Relaxed crystal structures

Ba7Ga4Sb9 (Pmmn), relaxed in r2SCAN+rVV10:
{"group": "Pmmn", "origin": 2, "cell": {"a": 10.848, "b": 18.109, "c": 7.133}, "sites": [["Ba", "2a", 0.25, 0.25, 0.0784], ["Ba", "4e", 0.25, 0.5354, 0.0398], ["Ba", "8g", 0.0214, 0.626, 0.5427], ["Ga", "4e", 0.25, 0.1231, 0.7417], ["Ga", "4f", 0.5697, 0.25, 0.9425], ["Sb", "2a", 0.25, 0.25, 0.5452], ["Sb", "2b", 0.25, 0.75, 0.3271], ["Sb", "2b", 0.25, 0.75, 0.79], ["Sb", "4e", 0.25, 0.008, 0.52], ["Sb", "8g", 0.0402, 0.118, 0.9543]]}

BaCu2Sb2 (I4/mmm), relaxed in r2SCAN+rVV10:
{"group": "I4/mmm", "cell": {"a": 4.644, "c": 32.472}, "sites": [["Ba", "2a", 0, 0, 0], ["Ba", "4e", 0, 0, 0.3349], ["Cu", "8g", 0, 0.5, 0.0843], ["Cu", "4e", 0, 0, 0.2073], ["Sb", "4e", 0, 0, 0.4549], ["Sb", "4e", 0, 0, 0.1259], ["Sb", "4d", 0, 0.5, 0.25]]}

BaCu2Sb2 (P4/nmm), relaxed in r2SCAN+rVV10:
{"group": "P4/nmm", "origin": 2, "cell": {"a": 4.67, "c": 10.647}, "sites": [["Ba", "2c", 0.25, 0.25, 0.7392], ["Cu", "2b", 0.75, 0.25, 0.5], ["Cu", "2c", 0.25, 0.25, 0.1268], ["Sb", "2a", 0.75, 0.25, 0], ["Sb", "2c", 0.25, 0.25, 0.3744]]}

BaCuSb2 (P4/nmm), relaxed in r2SCAN+rVV10:
{"group": "P4/nmm", "origin": 2, "cell": {"a": 4.465, "c": 11.456}, "sites": [["Ba", "2c", 0.25, 0.25, 0.2523], ["Cu", "2b", 0.75, 0.25, 0.5], ["Sb", "2a", 0.75, 0.25, 0], ["Sb", "2c", 0.25, 0.25, 0.6167]]}

BaZnSb2 (P4/nmm), relaxed in r2SCAN+rVV10:
{"group": "P4/nmm", "origin": 2, "cell": {"a": 4.443, "c": 12.058}, "sites": [["Ba", "2c", 0.25, 0.25, 0.2333], ["Zn", "2b", 0.75, 0.25, 0.5], ["Sb", "2a", 0.75, 0.25, 0], ["Sb", "2c", 0.25, 0.25, 0.6332]]}

BaBeSb2 (P4/nmm), relaxed in r2SCAN+rVV10:
{"group": "P4/nmm", "origin": 2, "cell": {"a": 4.336, "c": 11.909}, "sites": [["Ba", "2c", 0.25, 0.25, 0.2378], ["Be", "2b", 0.75, 0.25, 0.5], ["Sb", "2a", 0.75, 0.25, 0], ["Sb", "2c", 0.25, 0.25, 0.6173]]}

Ba2Sb3 (Immm), relaxed in r2SCAN+rVV10:
{"group": "Immm", "cell": {"a": 10.079, "b": 7.645, "c": 4.636}, "sites": [["Ba", "4f", 0.225, 0.5, 0], ["Sb", "2a", 0, 0, 0], ["Sb", "4h", 0, 0.297, 0.5]]}

Ba2PbSb2 (Immm), relaxed in r2SCAN+rVV10:
{"group": "Immm", "cell": {"a": 10.185, "b": 7.29, "c": 4.924}, "sites": [["Ba", "4f", 0.2151, 0.5, 0], ["Pb", "2a", 0, 0, 0], ["Sb", "4h", 0, 0.2981, 0.5]]}

Ba2BiSb2 (Immm), relaxed in PBEsol:
{"group": "Immm", "cell": {"a": 9.949, "b": 7.491, "c": 4.761}, "sites": [["Ba", "4f", 0.2189, 0.5, 0], ["Bi", "2a", 0, 0, 0], ["Sb", "4h", 0, 0.2969, 0.5]]}

Ba6Bi5Sb4 (Immm), relaxed in r2SCAN+rVV10:
{"group": "Immm", "cell": {"a": 30.282, "b": 7.726, "c": 4.776}, "sites": [["Ba", "4f", 0.0758, 0.5, 0], ["Ba", "4f", 0.2596, 0.5, 0], ["Ba", "4f", 0.4051, 0.5, 0], ["Bi", "2a", 0, 0, 0], ["Bi", "4h", 0, 0.295, 0.5], ["Bi", "4e", 0.3328, 0, 0], ["Sb", "8n", 0.1673, 0.2017, 0]]}
